Relaxed structures: Fm-3m GeTe(111) on R-3m Sb2Te2Se(0001)

2 cells of GeTe(111) on 2 of Sb2Te2Se(0001), with [10-1] along [1-210]; the film is strained by −0.1% and −0.1% in the plane and +0.2% along its normal. The learned potential PET-MAD placed the film on the substrate, for up to three pairs of terminations. DFT then relaxed up to 6 Å on each side of the interface, with the rest of the substrate held and the rest of the film rigid, and the same atoms of each slab alone.

The interface (14 Ge, 12 Sb, 6 Se and 26 Te atoms), relaxed in r2SCAN+rVV10:
58
Lattice="4.1991 0 0 0 7.273 0 0 0 67.2" pbc="T T F"
Te 2.104 3.635 7.014
Te 0.005 7.272 7.014
Sb 2.103 1.214 8.738
Sb 0.004 4.85 8.738
Se 0.006 2.427 10.534
Se 2.105 6.063 10.534
Sb 0 0 12.328
Sb 2.1 3.636 12.328
Te 2.1 1.212 14.062
Te 0 4.849 14.062
Te 0 2.424 17.172
Te 2.1 6.061 17.172
Sb 0 0 18.906
Sb 2.1 3.636 18.906
Se 2.1 1.212 20.687
Se 0 4.849 20.687
Sb 0 2.424 22.468
Sb 2.1 6.061 22.468
Te 0 0 24.203
Te 2.1 3.636 24.203
Te 2.1 1.212 27.312
Te 0 4.849 27.312
Sb 0 2.424 29.046
Sb 2.1 6.061 29.046
Se 2.096 3.614 30.849
Se 4.195 7.265 30.843
Sb 2.092 1.183 32.616
Sb 4.193 4.825 32.685
Te 4.191 2.387 34.4
Te 2.094 6.053 34.408
Ge 2.08 3.502 36.54
Te 2.079 1.114 37.845
Te 4.182 4.791 37.9
Ge 4.178 2.259 39.399
Ge 2.074 5.877 39.844
Te 4.178 7.174 41.341
Te 2.078 3.537 41.376
Ge 2.077 1.073 43.059
Ge 4.176 4.71 43.059
Te 4.176 2.285 44.779
Te 2.077 5.922 44.779
Ge 2.077 3.497 46.499
Ge 4.176 7.134 46.499
Te 2.077 1.073 48.218
Te 4.176 4.71 48.218
Ge 4.176 2.285 49.938
Ge 2.077 5.922 49.938
Te 2.077 3.497 51.657
Te 4.176 7.134 51.657
Ge 2.077 1.073 53.377
Ge 4.176 4.71 53.377
Te 4.178 2.268 55.146
Te 2.08 5.868 55.061
Ge 2.073 3.563 56.614
Ge 4.178 7.165 57.118
Te 2.08 1 58.651
Te 4.183 4.67 58.673
Ge 2.079 5.909 60.047

The strained slab of Fm-3m GeTe(111) alone (14 Ge and 14 Te atoms), relaxed in r2SCAN+rVV10:
28
Lattice="4.1991 0 0 0 7.273 0 0 0 38.4" pbc="T T F"
Ge 2.066 3.493 7.506
Te 2.066 1.12 8.821
Te 4.166 4.764 8.841
Ge 4.165 2.246 10.374
Ge 2.065 5.887 10.844
Te 2.066 3.529 12.342
Te 4.165 7.181 12.313
Ge 2.065 1.071 14.041
Ge 4.165 4.707 14.041
Te 4.165 2.283 15.761
Te 2.065 5.92 15.761
Ge 2.065 3.495 17.48
Ge 4.165 7.132 17.48
Te 2.065 1.071 19.2
Te 4.165 4.707 19.2
Ge 4.165 2.283 20.919
Ge 2.065 5.92 20.919
Te 2.065 3.495 22.639
Te 4.165 7.132 22.639
Ge 2.065 1.071 24.359
Ge 4.165 4.707 24.359
Te 2.068 5.866 26.042
Te 4.166 2.265 26.127
Ge 2.061 3.561 27.596
Ge 4.167 7.163 28.099
Te 2.068 0.998 29.633
Te 4.171 4.668 29.655
Ge 2.067 5.907 31.029
